Relaxed surfaces of Pt7TiSiBe (I4mm)

Miller indices refer to the conventional cell with roughly a = 3.9 Å, c = 19.0 Å. A slab's termination, or an adsorbate's site, needn't be the most stable one. Unless it was free, the lattice is the bulk crystal's, which may come from another functional.

A (001) slab (4 Be, 28 Pt, 4 Si and 4 Ti atoms), relaxed in r2SCAN with the first 24 atoms held:
40
Lattice="5.5623 0 0 0 5.5623 0 0 0 33.7656" pbc="T T F"
Pt 1.391 1.391 12.629
Pt 4.172 1.391 12.629
Pt 1.391 4.172 12.629
Pt 4.172 4.172 12.629
Si 0 0 14.104
Si 2.781 2.781 14.104
Pt 1.391 1.391 15.522
Pt 4.172 1.391 15.522
Pt 1.391 4.172 15.522
Pt 4.172 4.172 15.522
Be 2.781 0 16.883
Be 0 2.781 16.883
Pt 1.391 1.391 18.279
Pt 4.172 1.391 18.279
Pt 1.391 4.172 18.279
Pt 4.172 4.172 18.279
Ti 0 0 20.139
Ti 2.781 2.781 20.139
Pt 2.781 0 20.21
Pt 0 2.781 20.21
Pt 1.391 1.391 22.162
Pt 4.172 1.391 22.162
Pt 1.391 4.172 22.162
Pt 4.172 4.172 22.162
Be 0 0 7.811
Pt 1.424 1.424 8.752
Pt 4.138 1.424 8.752
Pt 1.424 4.138 8.752
Pt 4.138 4.138 8.752
Pt 0 0 10.643
Ti 2.781 0 10.578
Ti 0 2.781 10.578
Pt 2.781 2.781 10.704
Si 2.781 0 23.7
Si 0 2.781 23.7
Pt 1.362 1.362 25.101
Pt 4.2 1.362 25.101
Pt 1.362 4.2 25.101
Pt 4.2 4.2 25.101
Be 2.781 2.781 26.016

A (001) slab (2 Be, 14 Pt, 2 Si and 2 Ti atoms), relaxed in r2SCAN with the first 10 atoms held:
20
Lattice="3.9331 0 0 0 3.9331 0 0 0 32.3697" pbc="T T F"
Si 1.967 1.967 12.708
Pt 1.967 0 14.126
Pt 0 1.967 14.126
Be 0 0 15.487
Pt 1.967 0 16.883
Pt 0 1.967 16.883
Ti 1.967 1.967 18.743
Pt 0 0 18.814
Pt 1.967 0 20.766
Pt 0 1.967 20.766
Pt 1.967 0 7.434
Pt 0 1.967 7.434
Ti 0 0 9.207
Pt 1.967 1.967 9.266
Pt 1.967 0 11.243
Pt 0 1.967 11.243
Si 0 0 22.281
Pt 1.967 0 23.747
Pt 0 1.967 23.747
Be 1.967 1.967 24.799

A (116) slab (5 Be, 35 Pt, 5 Si and 5 Ti atoms), relaxed in r2SCAN with the first 10 atoms held:
50
Lattice="5.5623 0 0 0 12.6683 0 0 0 23.5361" pbc="T T F"
Pt 1.391 2.975 11.536
Pt 4.172 2.975 11.536
Be 2.781 1.009 11.663
Ti 2.781 5.291 11.714
Pt 0 5.344 11.761
Pt 1.391 11.737 11.813
Pt 4.172 11.737 11.813
Si 2.781 9.755 11.925
Pt 1.391 7.729 12.001
Pt 4.172 7.729 12.001
Pt 1.371 6.683 7.394
Pt 4.191 6.683 7.394
Pt 0 8.988 7.518
Pt 1.357 2.673 7.627
Pt 4.206 2.673 7.627
Be 2.781 4.54 7.588
Si 2.781 0.74 7.69
Ti 2.781 8.978 7.755
Pt 1.405 11.366 7.828
Pt 4.158 11.366 7.828
Pt 1.376 4.765 9.431
Pt 4.186 4.765 9.431
Be 0 2.803 9.551
Ti 0 7.114 9.55
Pt 1.399 0.876 9.714
Pt 4.164 0.876 9.714
Pt 2.781 7.121 9.688
Si 0 11.592 9.795
Pt 1.386 9.545 9.94
Pt 4.177 9.545 9.94
Pt 1.383 1.178 13.579
Pt 4.179 1.178 13.579
Pt 2.781 3.56 13.846
Be 0 11.857 13.773
Ti 0 3.489 13.923
Pt 1.391 9.94 13.92
Pt 4.171 9.94 13.92
Si 0 7.954 14.043
Pt 1.389 5.919 14.078
Pt 4.173 5.919 14.078
Ti 2.781 1.668 15.741
Pt 1.39 12.078 15.675
Pt 4.172 12.078 15.675
Be 2.781 10.027 15.809
Pt 0 1.764 16.008
Pt 1.401 8.098 15.986
Pt 4.162 8.098 15.986
Si 2.781 6.126 16.088
Pt 1.356 4.059 16.158
Pt 4.206 4.059 16.158

A (114) slab (5 Be, 35 Pt, 5 Si and 5 Ti atoms), relaxed in r2SCAN with the first 19 atoms held:
50
Lattice="5.5623 0 0 2.7811 11.0369 0 0 0 26.213" pbc="T T F"
Pt 4.172 6.419 11.212
Pt 6.953 6.419 11.212
Ti 2.781 3.97 11.393
Pt 5.562 4.031 11.429
Pt 1.391 1.663 11.657
Pt 4.172 1.663 11.657
Be 5.562 10.793 12.154
Pt 4.172 8.917 12.67
Pt 6.953 8.917 12.67
Si 5.562 6.992 13.156
Pt 1.391 5.017 13.614
Pt 4.172 5.017 13.614
Pt 2.781 2.63 13.831
Ti 5.562 2.569 13.795
Pt 1.391 0.261 14.059
Pt 4.172 0.261 14.059
Be 2.781 9.391 14.556
Pt 4.172 7.516 15.072
Pt 6.953 7.516 15.072
Be 2.781 2.22 7.72
Pt 1.329 0.568 7.915
Pt 4.233 0.568 7.915
Si 5.562 9.743 8.324
Pt 4.181 7.801 8.808
Pt 6.944 7.801 8.808
Pt 2.781 5.41 9.014
Pt 1.371 3.122 9.199
Pt 4.191 3.122 9.199
Ti 5.562 5.431 9.162
Be 5.562 1.158 9.748
Pt 4.18 10.289 10.289
Pt 6.945 10.289 10.289
Si 2.781 8.392 10.713
Si 2.781 5.624 15.641
Pt 1.392 3.659 16.009
Pt 4.171 3.659 16.009
Pt 5.562 1.296 16.194
Ti 2.781 1.222 16.306
Pt 4.183 9.929 16.38
Pt 6.942 9.929 16.38
Be 5.562 7.918 16.97
Pt 4.173 6.091 17.572
Pt 6.951 6.091 17.572
Si 5.562 4.171 17.96
Pt 1.425 2.189 18.4
Pt 4.138 2.189 18.4
Ti 2.781 10.851 18.407
Pt 4.151 8.602 18.688
Pt 6.974 8.602 18.688
Pt 5.562 10.952 18.654

A (118) slab (6 Be, 42 Pt, 6 Si and 6 Ti atoms), relaxed in r2SCAN with the first 25 atoms held:
60
Lattice="5.5623 0 0 2.7811 14.6502 0 0 0 25.4029" pbc="T T F"
Pt 4.172 12.525 10.686
Pt 6.953 12.525 10.686
Be 5.562 14.467 10.814
Pt 1.391 1.781 10.969
Pt 4.172 1.781 10.969
Ti 2.781 4.047 11.477
Pt 5.562 4.093 11.531
Pt 1.391 6.419 12.109
Pt 4.172 6.419 12.109
Si 2.781 8.435 12.324
Pt 4.172 10.414 12.496
Pt 6.953 10.414 12.496
Be 2.781 12.355 12.624
Pt 4.172 14.319 12.779
Pt 6.953 14.319 12.779
Ti 5.562 1.935 13.287
Pt 2.781 1.981 13.34
Pt 1.391 4.308 13.918
Pt 4.172 4.308 13.918
Si 5.562 6.323 14.133
Pt 4.172 8.302 14.305
Pt 6.953 8.302 14.305
Be 5.562 10.243 14.434
Pt 4.172 12.207 14.589
Pt 6.953 12.207 14.589
Pt 1.387 6.203 7.433
Pt 4.176 6.203 7.433
Pt 5.562 8.403 7.85
Ti 2.781 8.368 8.134
Pt 4.157 10.672 8.516
Pt 6.967 10.672 8.516
Si 2.781 12.713 8.674
Pt 4.206 14.624 8.886
Pt 6.918 14.624 8.886
Be 5.562 1.838 9.077
Pt 1.402 3.86 9.162
Pt 4.16 3.86 9.162
Ti 5.562 6.135 9.591
Pt 2.781 6.145 9.722
Pt 4.181 8.525 10.341
Pt 6.944 8.525 10.341
Si 5.562 10.575 10.491
Pt 2.781 14.538 15.15
Ti 5.562 14.457 15.207
Pt 1.396 2.187 15.689
Pt 4.166 2.187 15.689
Si 2.781 4.281 15.949
Pt 1.411 6.313 16.185
Pt 4.151 6.313 16.185
Be 2.781 8.234 16.226
Pt 4.181 10.158 16.38
Pt 6.943 10.158 16.38
Ti 2.781 12.396 16.783
Pt 5.562 12.445 17.052
Pt 1.431 0.047 17.509
Pt 4.131 0.047 17.509
Si 5.562 2.051 17.704
Be 5.562 5.686 17.802
Pt 1.406 3.989 17.878
Pt 4.156 3.989 17.878
